Relaxed point defects in CdZnSn2N4 (Pmn21)

Each is one defect in a periodic cell, named by the atoms that it adds and removes. Nearby atoms may have rearranged, and its site needn't be the most stable one. Unless it was free, the lattice is the bulk crystal's, which may come from another functional.

N in place of one Cd atom (Cd7N33Sn16Zn8, charge -3), loosely relaxed in r2SCAN+rVV10:
64
Lattice="6.8282 6.0042 -5.5948 6.8282 -6.0042 -5.5948 -6.8282 6.0042 -5.5948" pbc="T T T"
N 6.833 5.06 -14.517
Sn 5.11 4.027 -13.972
Sn 8.562 4.032 -13.993
N 6.816 1.095 -11.982
N 1.962 3.798 -11.935
N 5.056 3.929 -11.922
N 8.621 3.927 -11.936
N 1.899 9.952 -11.876
N 3.418 0.883 -11.7
N 10.217 0.902 -11.726
N 3.4 6.895 -11.683
Sn 5.09 1.995 -11.215
Sn 8.543 1.997 -11.218
Zn 3.384 4.914 -11.153
Sn 1.685 7.985 -11.216
Sn 1.706 1.977 -11.133
Cd 6.836 5.015 -11.115
N 0.268 5.681 -10.93
N -0.013 5.71 -9.805
N 5.222 2.029 -9.174
N 8.396 2.02 -9.175
N 10.206 -1.159 -9.116
N 3.465 -1.142 -9.129
N -1.641 1.975 -9.101
N 1.608 2.048 -9.071
N 3.46 4.783 -9.142
N -1.621 8.099 -9.121
N 1.643 8.121 -9.148
N 6.833 -0.989 -8.924
N 6.816 5.011 -8.847
Sn -1.592 4.022 -8.484
Cd 10.2 0.946 -8.368
Zn -0.002 1.04 -8.389
Cd 3.417 0.964 -8.366
Zn 6.802 0.963 -8.438
Cd -3.405 6.865 -8.384
Cd 3.41 6.884 -8.413
Zn 0.04 7.247 -8.368
Sn 5.149 -2.056 -8.312
Sn 8.515 -2.074 -8.324
Sn 5.122 3.922 -8.337
Sn 8.509 3.914 -8.336
Sn 1.589 4.083 -8.34
N 6.782 1.761 -6.654
N 6.829 -4.913 -6.326
N 4.941 -2.167 -6.311
N -0.005 1.088 -6.333
N -1.826 3.874 -6.347
N 4.925 3.999 -6.277
N 1.853 3.847 -6.236
N 3.427 0.885 -6.083
Sn 5.113 -4.037 -5.564
Zn 3.453 -1.098 -5.562
Sn -1.721 1.985 -5.582
Sn 5.087 2.046 -5.6
Zn -3.342 4.938 -5.589
Cd -0.001 4.963 -5.616
Zn 3.351 4.973 -5.557
Cd 6.84 4.977 -5.618
Sn 1.711 1.947 -5.544
N 3.335 -1.226 -3.553
N -1.589 2.026 -3.517
N 1.591 1.995 -3.487
Zn -0.01 0.984 -2.766

N in place of one Cd atom (Cd7N33Sn16Zn8, charge +2, atomic moments summing to 0.7 μB), loosely relaxed in r2SCAN+rVV10:
64
Lattice="6.8282 6.0042 -5.5948 6.8282 -6.0042 -5.5948 -6.8282 6.0042 -5.5948" pbc="T T T"
N 6.83 5.06 -14.454
Sn 5.124 3.959 -13.991
Sn 8.536 3.959 -13.991
Cd 3.47 6.981 -13.997
N 6.831 1.242 -11.943
N 4.893 3.916 -11.925
N 8.765 3.915 -11.925
N 1.25 4.327 -11.905
N 1.736 9.77 -11.892
N 3.315 1.001 -11.678
N 10.347 1.001 -11.678
N 3.47 6.923 -11.722
Sn 5.085 2.003 -11.156
Sn 8.576 2.002 -11.155
Sn 1.621 2.104 -11.152
Cd 6.828 5.023 -11.216
Sn 1.721 7.82 -11.16
Zn 3.466 5.045 -11.114
Cd 0.002 11.025 -11.15
N 3.397 -1.13 -9.147
N 10.263 -1.13 -9.148
N 6.83 -0.906 -9.127
N 5.23 2.036 -9.09
N 8.43 2.035 -9.089
N -1.565 2.115 -9.114
N 1.569 2.116 -9.115
N 3.438 4.851 -9.126
N -1.597 8.026 -9.124
N 1.601 8.027 -9.123
N 6.83 5.059 -8.918
N 0.002 5.105 -8.77
Sn 5.176 -1.92 -8.482
Sn 8.485 -1.92 -8.483
Zn 6.83 0.972 -8.539
Zn 0.002 1.043 -8.363
Cd 3.362 0.976 -8.402
Sn -1.68 4.044 -8.384
Sn 1.683 4.044 -8.384
Sn 5.145 3.961 -8.361
Sn 8.514 3.961 -8.36
Cd -3.445 6.96 -8.357
Zn 0.002 7.031 -8.38
Cd 3.448 6.96 -8.358
N 6.831 -4.869 -6.355
N 5.589 -1.678 -6.309
N 6.83 0.408 -6.335
N 0.002 1.161 -6.323
N 5.096 3.765 -6.298
N -1.896 3.963 -6.317
N 1.9 3.963 -6.317
N 6.83 -1.006 -6.163
N 3.362 0.918 -6.128
Cd 0.002 5.078 -5.791
Sn 5.213 -3.9 -5.557
Sn 5.112 1.815 -5.566
Sn -1.707 2.055 -5.565
Sn 1.711 2.056 -5.566
Zn -3.5 4.94 -5.594
Zn 3.504 4.94 -5.594
Zn 3.357 -0.957 -5.515
N 3.393 -1.153 -3.53
N -1.587 2.112 -3.486
N 1.591 2.112 -3.487
Zn 0.002 1.032 -2.806

N in place of one Cd atom (Cd7N33Sn16Zn8, charge -2, atomic moments summing to 0.7 μB), loosely relaxed in r2SCAN+rVV10:
64
Lattice="6.8282 6.0042 -5.5948 6.8282 -6.0042 -5.5948 -6.8282 6.0042 -5.5948" pbc="T T T"
N 6.832 5.049 -14.517
Sn 5.101 4.035 -13.97
Sn 8.561 4.031 -13.974
N 6.829 1.102 -11.997
N 1.926 3.825 -11.913
N 5.04 3.934 -11.916
N 8.625 3.933 -11.92
N 1.893 9.987 -11.897
N 3.432 0.893 -11.709
N 10.228 0.895 -11.71
N 3.402 6.905 -11.679
Sn 1.718 1.974 -11.151
Sn 5.103 1.999 -11.213
Sn 8.556 1.998 -11.215
Zn 3.375 4.923 -11.155
Sn 1.725 8.046 -11.208
Cd 6.833 5.022 -11.135
N 0.012 5.491 -11.007
N -0.062 5.705 -9.884
N 5.239 2.046 -9.168
N 8.416 2.046 -9.17
N 3.46 -1.153 -9.129
N 10.201 -1.155 -9.125
N -1.622 1.982 -9.093
N 1.624 1.997 -9.087
N 3.415 4.793 -9.133
N -1.634 8.115 -9.132
N 1.639 8.109 -9.136
N 6.831 -0.973 -8.914
N 6.83 5.027 -8.866
Cd 3.451 0.947 -8.365
Cd 10.202 0.945 -8.367
Zn 0.004 1.01 -8.388
Zn 6.826 0.991 -8.432
Sn 5.12 3.947 -8.358
Sn 8.538 3.946 -8.359
Sn -1.591 3.967 -8.383
Sn 1.59 3.986 -8.371
Cd -3.404 6.892 -8.389
Cd 3.411 6.893 -8.391
Zn 0.004 7.284 -8.387
Sn 5.149 -2.055 -8.315
Sn 8.511 -2.056 -8.312
N 6.829 1.635 -6.58
N 6.833 -4.904 -6.328
N 4.915 -2.177 -6.319
N 0.004 1.1 -6.338
N -1.828 3.867 -6.292
N 1.838 3.865 -6.283
N 4.943 3.989 -6.3
N 3.435 0.9 -6.082
Sn 5.117 -4.032 -5.563
Zn 3.461 -1.082 -5.562
Sn -1.71 1.965 -5.556
Sn 1.718 1.963 -5.554
Sn 5.107 2.05 -5.61
Zn -3.351 4.96 -5.572
Cd 0.005 4.983 -5.591
Zn 3.359 4.963 -5.569
Cd 6.833 4.994 -5.614
N 3.418 -1.214 -3.539
N -1.588 2.02 -3.5
N 1.595 2.019 -3.498
Zn 0.005 0.995 -2.765

N in place of one Zn atom (Cd8N33Sn16Zn7, charge +3), loosely relaxed in r2SCAN+rVV10:
64
Lattice="6.8282 6.0042 -5.5948 6.8282 -6.0042 -5.5948 -6.8282 6.0042 -5.5948" pbc="T T T"
N 6.827 4.963 -14.5
Sn 5.148 3.944 -13.99
Sn 8.507 3.945 -13.99
N 6.828 1.156 -11.954
N 1.805 3.878 -11.9
N 4.983 3.929 -11.922
N 8.672 3.93 -11.923
N 1.828 9.911 -11.926
N 3.408 6.911 -11.75
N 3.363 0.93 -11.639
N 10.293 0.931 -11.637
Sn 1.641 1.965 -11.188
Sn 5.1 2.004 -11.18
Sn 8.556 2.004 -11.179
Zn 3.401 4.943 -11.215
Cd 6.828 4.926 -11.248
Sn 1.701 7.991 -11.173
Cd -0.001 10.984 -11.123
N 3.417 4.815 -9.178
N 3.411 -1.197 -9.136
N 10.242 -1.198 -9.135
N 5.194 2.028 -9.118
N 8.458 2.028 -9.118
N -1.654 7.995 -9.109
N 1.651 7.996 -9.108
N 6.827 5.036 -8.988
N -1.209 2.061 -8.907
N 1.21 2.061 -8.906
N -0.001 5.122 -8.949
N 6.826 -0.963 -8.849
Sn 5.132 -2.063 -8.392
Sn 8.52 -2.064 -8.393
Cd 3.419 0.88 -8.399
Cd 10.23 0.878 -8.398
Zn 6.826 1.021 -8.389
Sn 5.136 3.955 -8.382
Sn 8.518 3.955 -8.381
Cd 3.484 6.948 -8.384
Zn -0.001 7.101 -8.392
N 0.001 1.82 -8.281
Sn -1.7 4.178 -8.317
Sn 1.699 4.18 -8.318
N 0 1.522 -6.951
N 6.827 -4.944 -6.392
N 6.827 1.136 -6.361
N 5.022 -2.125 -6.305
N 4.999 3.907 -6.333
N -1.812 4.019 -6.291
N 1.811 4.019 -6.292
N 3.42 0.906 -6.156
Sn -1.806 2.07 -5.682
Sn 1.805 2.069 -5.682
Sn 5.186 -4.038 -5.591
Zn 3.427 -1.062 -5.619
Cd 6.827 -0.955 -5.639
Sn 5.125 1.987 -5.579
Zn -3.469 4.962 -5.556
Zn 3.468 4.961 -5.556
Cd -0.001 5.106 -5.498
N 3.41 -1.192 -3.583
N -1.552 2.028 -3.639
N 1.548 2.027 -3.639
Zn -0.002 0.975 -2.863
Cd 3.341 0.943 -2.792

N in place of one Zn atom (Cd8N33Sn16Zn7, charge -1), loosely relaxed in r2SCAN+rVV10:
64
Lattice="6.8282 6.0042 -5.5948 6.8282 -6.0042 -5.5948 -6.8282 6.0042 -5.5948" pbc="T T T"
Sn 8.429 4 -14.181
N 6.092 5.793 -14.095
Sn 4.95 3.872 -13.915
N 8.691 3.908 -12.063
N 6.836 1.129 -11.969
N 1.898 9.866 -11.971
N 1.848 3.936 -11.93
N 5.029 3.882 -11.889
N 3.44 0.91 -11.727
N 10.257 0.897 -11.733
N 3.469 6.895 -11.746
Sn 8.568 2.011 -11.255
Sn 1.737 2.002 -11.183
Cd 0.015 5.024 -11.184
Zn 3.439 4.954 -11.156
Cd 6.904 4.966 -11.188
Sn 1.766 7.953 -11.201
Sn 5.135 1.947 -11.134
Cd 0.132 10.994 -11.108
N 3.439 -1.175 -9.198
N 10.191 -1.172 -9.164
N 1.708 2.105 -9.181
N 8.366 2.065 -9.2
N -1.919 2.228 -9.249
N 1.668 7.974 -9.154
N 5.217 2.04 -9.083
N 3.458 4.853 -9.132
N -1.539 8.052 -9.146
N 6.815 -0.928 -8.948
N 6.848 5.035 -8.9
N 0.025 5.061 -8.915
Sn 5.116 -2.011 -8.41
Sn 8.472 -2.011 -8.38
Cd 3.348 0.899 -8.385
Zn 6.824 1.025 -8.409
Cd 10.165 0.952 -8.423
Sn -1.709 4.026 -8.416
Sn 1.726 3.957 -8.403
Sn 5.154 3.977 -8.361
Sn 8.561 3.967 -8.425
Cd 3.469 6.947 -8.393
Cd -3.411 6.959 -8.385
Zn 0.069 7.02 -8.406
N -0.42 0.875 -8.307
N 5.042 -2.063 -6.363
N 6.86 1.119 -6.374
N -1.777 3.911 -6.352
N 6.85 -4.925 -6.328
N 1.863 3.912 -6.338
N 5.086 3.948 -6.28
N 3.449 0.932 -6.105
N 0.048 1.068 -6.096
Sn 5.121 -3.996 -5.633
Zn 3.418 -1.06 -5.65
Sn -1.674 1.989 -5.583
Sn 1.745 2 -5.562
Sn 5.153 1.995 -5.62
Zn -3.371 4.94 -5.621
Cd 0.039 5.026 -5.63
Zn 3.44 4.954 -5.613
N 3.401 -1.082 -3.592
N -1.56 2.069 -3.515
N 1.62 2.072 -3.488
Zn 0.018 1.003 -2.809

N in place of one Sn atom (Cd8N33Sn15Zn8, charge -3), loosely relaxed in r2SCAN+rVV10:
64
Lattice="6.8282 6.0042 -5.5948 6.8282 -6.0042 -5.5948 -6.8282 6.0042 -5.5948" pbc="T T T"
N 6.807 5.058 -14.529
Sn 5.107 3.989 -13.995
Sn 8.491 3.997 -13.959
N 1.76 3.774 -12.037
N 6.84 1.198 -11.944
N 4.958 3.936 -11.931
N 8.633 3.959 -11.897
N 1.738 9.97 -11.866
N 3.666 0.724 -11.841
N 10.141 0.939 -11.683
N 3.314 6.889 -11.678
N 1.55 2.511 -11.509
Sn 5.054 1.979 -11.228
Zn 3.335 4.886 -11.198
Sn 1.656 8.03 -11.159
Sn 8.52 2.03 -11.147
Cd 6.79 4.971 -11.102
N 5.268 2.118 -9.155
N 3.377 4.842 -9.165
N 3.399 -1.224 -9.145
N 10.219 -1.13 -9.125
N -1.623 2.056 -9.135
N 8.39 2.093 -9.077
N -1.602 8.079 -9.139
N 1.568 8.069 -9.102
N 6.761 -0.945 -8.922
N -0.038 5.059 -8.93
N 6.812 5.132 -8.803
Sn 8.475 -2.107 -8.574
Cd 3.446 0.933 -8.58
Zn 6.803 1.025 -8.39
Cd 10.223 0.967 -8.377
Sn -1.738 3.958 -8.383
Zn -0.04 7.037 -8.366
Sn 5.1 -2.058 -8.327
Zn -0.099 1.002 -8.34
Sn 1.666 4.002 -8.331
Sn 5.1 4.009 -8.35
Sn 8.508 4.015 -8.333
Cd 3.374 6.944 -8.334
N 1.599 1.988 -8.231
N 7.701 -4.378 -6.529
N 5.017 -2.212 -6.274
N -0.138 0.998 -6.272
N 6.81 1.108 -6.341
N -1.856 3.823 -6.326
N 5.028 3.965 -6.29
N 3.508 0.843 -6.183
N 1.765 4.074 -6.249
Sn 1.71 1.974 -5.99
Sn 5.221 -4.249 -5.633
Zn 3.451 -1.083 -5.583
Cd 6.788 -1.012 -5.606
Sn 5.087 2.007 -5.598
Zn -3.41 4.944 -5.596
Zn 3.392 4.994 -5.577
Cd -0.12 5.089 -5.619
Cd 6.86 5.381 -5.633
Sn -1.773 1.927 -5.545
N 1.66 2.049 -3.857
N 3.381 -1.169 -3.553
N -1.616 2.03 -3.487
Zn 0.129 1.156 -2.907
Cd 3.333 0.987 -2.785

N in place of one Sn atom (Cd8N33Sn15Zn8, charge +2, atomic moments summing to 0.7 μB), loosely relaxed in r2SCAN+rVV10:
64
Lattice="6.8282 6.0042 -5.5948 6.8282 -6.0042 -5.5948 -6.8282 6.0042 -5.5948" pbc="T T T"
N 6.813 5.069 -14.528
Sn 5.108 3.988 -14.004
Sn 8.501 3.986 -13.962
N 6.893 1.121 -11.938
N 4.98 3.927 -11.936
N 8.645 3.949 -11.902
N 1.838 9.942 -11.915
N 3.728 0.72 -11.808
N 10.297 0.913 -11.679
N 1.641 3.505 -11.691
N 3.4 6.884 -11.69
Sn 5.189 2.021 -11.173
Sn 8.579 2.018 -11.173
Cd 6.824 5.049 -11.169
Sn 1.723 8.02 -11.166
Cd 0.122 11.192 -11.193
N 1.14 2.394 -11.077
Zn 3.489 4.939 -11.121
N 1.337 2.207 -9.748
N 3.384 -1.156 -9.14
N 10.151 -1.203 -9.083
N -1.639 2.077 -9.085
N 5.22 2.096 -9.106
N 8.402 2.077 -9.12
N 3.435 4.861 -9.138
N -1.587 8.068 -9.132
N 1.604 8.068 -9.108
N 6.842 -0.977 -8.853
N -0.029 5.078 -8.932
N 6.835 5.11 -8.846
Cd 3.444 0.939 -8.481
Zn -0.059 1.014 -8.483
Sn 1.686 4.012 -8.519
Sn 5.105 -2.034 -8.398
Cd 10.188 0.924 -8.378
Zn 6.833 1.026 -8.395
Sn 8.543 3.998 -8.38
Cd -3.424 6.975 -8.371
Cd 3.416 6.967 -8.369
Zn 0.006 7.052 -8.382
Sn 8.473 -2.143 -8.305
Sn -1.716 4.008 -8.341
Sn 5.142 4.018 -8.33
N 1.845 3.888 -6.454
N 0.03 1.127 -6.438
N 6.844 1.158 -6.362
N 4.989 -2.067 -6.334
N -1.78 3.892 -6.282
N 5.08 4.02 -6.264
N 7.134 -4.488 -6.164
N 3.44 0.961 -6.203
Zn 3.402 -1 -5.599
Cd 6.713 -0.887 -5.583
Sn -1.691 1.951 -5.595
Sn 1.731 1.995 -5.644
Sn 5.132 2.053 -5.595
Zn -3.386 4.902 -5.572
Zn 3.394 4.937 -5.585
Cd 0.061 5.017 -5.58
Sn 5.099 -3.944 -5.532
N 3.421 -1.139 -3.567
N 1.621 2.02 -3.587
N -1.565 2.036 -3.514
Zn 0.064 1.064 -2.809

N in place of one Sn atom (Cd8N33Sn15Zn8, charge -2, atomic moments summing to 0.7 μB), loosely relaxed in r2SCAN+rVV10:
64
Lattice="6.8282 6.0042 -5.5948 6.8282 -6.0042 -5.5948 -6.8282 6.0042 -5.5948" pbc="T T T"
N 6.819 5.055 -14.543
Sn 5.121 3.983 -13.994
Sn 8.506 3.997 -13.96
Cd 3.4 6.959 -13.961
N 1.755 3.74 -12.054
N 6.844 1.178 -11.942
N 4.961 3.928 -11.932
N 8.643 3.949 -11.896
N 1.753 9.971 -11.873
N 3.537 0.793 -11.757
N 10.192 0.931 -11.698
N 3.32 6.885 -11.672
N 1.287 2.604 -11.491
Sn 5.049 1.968 -11.228
Sn 8.539 2.017 -11.16
Zn 3.346 4.874 -11.192
Sn 1.668 8.036 -11.153
Cd 6.794 4.959 -11.107
N 5.291 2.109 -9.158
N 3.385 4.828 -9.167
N 3.417 -1.235 -9.143
N 10.235 -1.134 -9.128
N -1.598 2.049 -9.109
N 8.413 2.08 -9.091
N -1.601 8.068 -9.129
N 1.573 8.067 -9.096
N 6.783 -0.957 -8.901
N -0.024 5.061 -8.933
N 6.824 5.115 -8.799
Sn 8.495 -2.118 -8.603
Cd 3.452 0.93 -8.608
Zn 6.819 1.024 -8.392
Sn -1.718 3.966 -8.375
Sn 5.109 3.994 -8.357
Cd 3.377 6.933 -8.358
Zn -0.031 7.037 -8.367
Sn 5.113 -2.067 -8.328
Zn -0.067 0.988 -8.334
Sn 1.673 3.999 -8.333
Sn 8.528 4.001 -8.341
N 1.612 1.984 -8.225
N 7.408 -4.241 -6.574
N 5.025 -2.198 -6.269
N -0.129 0.992 -6.265
N 6.823 1.124 -6.346
N -1.849 3.83 -6.321
N 5.045 3.965 -6.293
N 3.523 0.844 -6.194
N 1.781 4.068 -6.248
Sn 1.727 1.96 -5.998
Sn 5.208 -4.181 -5.581
Zn 3.444 -1.063 -5.576
Cd 6.764 -0.964 -5.599
Sn 5.093 2.006 -5.59
Zn -3.404 4.96 -5.597
Zn 3.407 4.982 -5.583
Cd -0.101 5.073 -5.605
Cd 6.859 5.326 -5.64
Sn -1.767 1.928 -5.548
N 1.677 2.032 -3.858
N 3.401 -1.164 -3.544
N -1.604 2.019 -3.485
Zn 0.139 1.119 -3
Cd 3.339 0.985 -2.741

Cd in place of one N atom (Cd9N31Sn16Zn8, charge +1), loosely relaxed in r2SCAN+rVV10:
64
Lattice="6.8282 6.0042 -5.5948 6.8282 -6.0042 -5.5948 -6.8282 6.0042 -5.5948" pbc="T T T"
N 6.828 5.152 -14.398
Sn 5.103 4.017 -13.935
Sn 8.552 4.016 -13.937
Cd 3.42 6.987 -13.919
N 1.813 4.029 -11.97
N 6.827 1.123 -11.902
N 4.99 3.927 -11.87
N 8.661 3.931 -11.871
N 1.828 9.958 -11.861
N 3.447 0.916 -11.743
N 10.205 0.917 -11.748
N 3.235 6.928 -11.659
Sn 1.823 2.109 -11.316
Zn 3.392 4.996 -11.163
Cd -0.003 5.08 -11.167
Sn 5.113 1.97 -11.147
Sn 8.54 1.973 -11.149
Sn 1.643 8.041 -11.12
Cd 6.823 4.668 -10.867
Zn -0.008 1.097 -9.451
N -1.674 2.112 -9.244
N 1.664 2.107 -9.235
N 3.394 -1.099 -9.143
N 10.261 -1.098 -9.142
N 5.232 2.085 -9.095
N 8.42 2.087 -9.097
N 3.404 4.851 -9.13
N -1.55 8.116 -9.061
N 1.549 8.115 -9.064
N 6.829 -0.887 -8.945
N -0.001 5.069 -8.883
N 6.827 5.083 -8.735
Sn 5.132 -1.954 -8.436
Sn 8.525 -1.952 -8.429
Zn 6.827 1.059 -8.372
Sn -1.699 3.988 -8.359
Sn 1.697 3.986 -8.356
Cd -3.37 6.959 -8.417
Cd 3.37 6.958 -8.423
Cd 3.405 0.981 -8.321
Sn 5.082 3.985 -8.315
Sn 8.573 3.987 -8.317
Zn -0.001 7.036 -8.331
Cd 0.011 0.644 -7.021
N 5.012 -1.975 -6.382
N 6.83 1.167 -6.354
N -1.852 3.902 -6.298
N 1.854 3.902 -6.295
N 5.001 3.954 -6.264
N 6.826 -4.803 -6.227
N 3.599 0.926 -6.061
Sn 5 -3.893 -5.727
Cd 6.829 5.03 -5.695
Zn 3.433 -1.007 -5.571
Sn -1.841 1.924 -5.567
Sn 1.851 1.928 -5.553
Zn -3.406 4.971 -5.571
Cd 0 4.987 -5.618
Zn 3.407 4.975 -5.57
Sn 5.19 2.038 -5.523
N 3.422 -1.15 -3.537
N -1.623 2.091 -3.486
N 1.623 2.093 -3.475
Zn -0.002 1.087 -2.781

Cd in place of one N atom (Cd9N31Sn16Zn8, charge -1), loosely relaxed in r2SCAN+rVV10:
64
Lattice="6.8282 6.0042 -5.5948 6.8282 -6.0042 -5.5948 -6.8282 6.0042 -5.5948" pbc="T T T"
N 6.666 4.995 -14.541
Sn 8.547 4.208 -14.001
Sn 5.028 3.915 -13.942
N 1.841 3.933 -12.055
N 3.483 0.921 -11.893
N 6.847 1.189 -11.943
N 4.987 3.952 -11.888
N 8.668 3.984 -11.944
N 1.823 9.988 -11.911
N 10.251 0.971 -11.698
N 3.368 6.974 -11.713
Sn 1.746 1.987 -11.34
Sn 5.103 2.007 -11.213
Sn 8.556 2.059 -11.21
Zn 3.373 4.985 -11.197
Cd 6.839 5.019 -11.162
Cd 0.069 5.053 -11.201
Sn 1.704 8.08 -11.142
N 3.56 -1.258 -9.223
N 10.252 -1.1 -9.164
N 5.291 2.123 -9.157
N 3.42 4.97 -9.155
N -1.595 2.095 -9.146
N 8.42 2.09 -9.15
N -1.623 8.053 -9.103
N 1.573 8.232 -9.094
N 6.807 -0.908 -8.913
N 6.84 5.041 -8.918
N -0.036 5.212 -8.929
Cd 1.59 1.423 -8.766
Sn 8.521 -2.01 -8.513
Sn 5.207 -2.113 -8.365
Cd 10.16 0.979 -8.385
Zn 6.886 1.058 -8.386
Sn -1.661 4.043 -8.399
Sn 5.096 4.044 -8.396
Sn 8.532 3.994 -8.369
Sn 1.673 4.088 -8.378
Cd 3.351 7.042 -8.373
Zn 0.016 7.137 -8.377
Cd 3.983 0.673 -8.189
Zn -0.676 0.707 -8.142
N 6.807 -4.855 -6.496
N 6.854 1.179 -6.353
N -1.811 3.943 -6.353
N 5.046 -2.062 -6.309
N -0.115 1.122 -6.298
N 1.81 4.049 -6.257
N 5.006 3.962 -6.339
N 3.514 0.928 -6.009
Sn 1.725 2.026 -5.775
Sn 5.152 -4.002 -5.622
Zn 3.437 -1.053 -5.583
Zn -3.38 5.015 -5.635
Zn 3.429 5.008 -5.594
Cd -0.032 5.092 -5.593
Cd 6.817 5.104 -5.614
Sn -1.781 2.054 -5.544
Sn 5.168 2.065 -5.55
N 1.573 2.08 -3.689
N 3.414 -1.205 -3.57
N -1.584 2 -3.514
Cd 3.364 0.928 -2.95
Zn 0.039 1.005 -2.91

Cd in place of one N atom (Cd9N31Sn16Zn8, charge +2, atomic moments summing to 0.7 μB), loosely relaxed in r2SCAN+rVV10:
64
Lattice="6.8282 6.0042 -5.5948 6.8282 -6.0042 -5.5948 -6.8282 6.0042 -5.5948" pbc="T T T"
N 6.828 5.15 -14.387
Sn 5.102 4.001 -13.948
Sn 8.554 4.001 -13.949
Cd 3.411 6.982 -13.945
N 1.821 4.025 -11.955
N 6.828 1.136 -11.921
N 4.999 3.934 -11.882
N 8.655 3.935 -11.883
N 1.837 9.945 -11.864
N 3.448 0.919 -11.738
N 10.206 0.919 -11.741
N 3.308 6.934 -11.673
Sn 1.825 2.105 -11.302
Sn 5.119 1.976 -11.153
Sn 8.536 1.977 -11.154
Zn 3.408 4.991 -11.164
Cd -0.001 5.065 -11.157
Sn 1.661 8.026 -11.136
Cd 6.826 4.664 -10.871
Zn -0.005 1.079 -9.475
N -1.663 2.101 -9.219
N 1.656 2.098 -9.216
N 3.399 -1.11 -9.146
N 10.257 -1.109 -9.145
N 5.235 2.086 -9.1
N 8.419 2.087 -9.1
N 3.405 4.854 -9.134
N -1.559 8.102 -9.083
N 1.557 8.102 -9.084
N 6.828 -0.886 -8.943
N -0.001 5.068 -8.881
N 6.827 5.083 -8.738
Sn 5.136 -1.941 -8.413
Sn 8.521 -1.94 -8.411
Cd 3.414 0.977 -8.35
Zn 6.827 1.061 -8.377
Sn -1.698 3.99 -8.37
Sn 1.696 3.989 -8.37
Cd -3.37 6.953 -8.406
Cd 3.369 6.953 -8.409
Sn 5.083 3.984 -8.32
Sn 8.573 3.986 -8.321
Zn -0.001 7.035 -8.348
Cd 0.005 0.65 -7.045
N 5.005 -1.979 -6.363
N 6.828 1.149 -6.35
N -1.839 3.914 -6.305
N 1.84 3.913 -6.305
N 4.991 3.941 -6.269
N 6.827 -4.813 -6.21
N 3.521 0.931 -6.078
Sn 5.001 -3.898 -5.71
Cd 6.828 5.008 -5.702
Zn 3.419 -1.013 -5.57
Zn -3.412 4.979 -5.571
Cd 0.001 5.019 -5.614
Zn 3.412 4.98 -5.57
Sn -1.836 1.998 -5.515
Sn 1.838 1.999 -5.51
Sn 5.168 2.022 -5.541
N 3.421 -1.148 -3.539
N -1.611 2.094 -3.462
N 1.61 2.095 -3.458
Zn -0.001 1.073 -2.75

Cd in place of one Sn atom (Cd9N32Sn15Zn8, charge -2), relaxed in r2SCAN+rVV10:
64
Lattice="6.8282 6.0042 -5.5948 6.8282 -6.0042 -5.5948 -6.8282 6.0042 -5.5948" pbc="T T T"
N 6.822 5.066 -14.495
Sn 5.122 3.99 -13.976
Sn 8.526 3.997 -13.983
Cd 3.416 6.948 -13.982
N 6.859 1.17 -11.955
N 1.824 4.07 -11.957
N 5.018 3.932 -11.918
N 8.655 3.945 -11.924
N 1.825 9.932 -11.91
N 3.559 0.83 -11.761
N 10.212 0.946 -11.701
N 3.42 6.951 -11.706
Cd 1.721 1.974 -11.169
Sn 5.107 1.988 -11.199
Sn 8.543 2.026 -11.17
Cd 0.016 5.024 -11.191
Zn 3.402 4.956 -11.2
Cd 6.827 5.037 -11.188
Sn 1.709 8.005 -11.187
Cd 0.009 11.088 -11.187
N 3.413 -1.16 -9.154
N 10.253 -1.147 -9.17
N -1.612 2.068 -9.131
N 5.253 2.078 -9.132
N 8.424 2.07 -9.109
N 3.418 4.871 -9.15
N -1.595 8.076 -9.13
N 1.59 8.074 -9.128
N 6.81 -0.928 -8.939
N 1.589 2.048 -8.94
N -0.004 5.081 -8.905
N 6.836 5.061 -8.925
Sn 5.129 -2.006 -8.377
Sn 8.525 -2 -8.368
Zn -0.006 1.045 -8.386
Cd 3.415 0.964 -8.427
Zn 6.823 1.031 -8.394
Sn -1.701 3.994 -8.399
Sn 1.7 3.977 -8.385
Sn 5.129 3.995 -8.389
Sn 8.53 3.998 -8.373
Zn -0.007 7.046 -8.39
Cd 3.413 6.963 -8.376
N 6.696 -4.926 -6.428
N 6.818 1.154 -6.356
N 4.988 -2.06 -6.32
N -0.012 1.126 -6.33
N -1.8 3.91 -6.344
N 5.003 3.931 -6.331
N 1.818 3.976 -6.309
N 3.415 0.936 -6.11
Sn 5.119 -4.007 -5.605
Zn 3.412 -1.024 -5.595
Sn -1.713 2.009 -5.584
Sn 1.71 2.031 -5.624
Sn 5.108 2.013 -5.59
Zn -3.384 4.96 -5.606
Zn 3.42 4.981 -5.6
Cd -0.013 5.07 -5.611
N 3.407 -1.146 -3.562
N 1.579 2.087 -3.562
N -1.612 2.08 -3.534
Zn -0.008 1.047 -2.799
Cd 3.379 0.977 -2.769
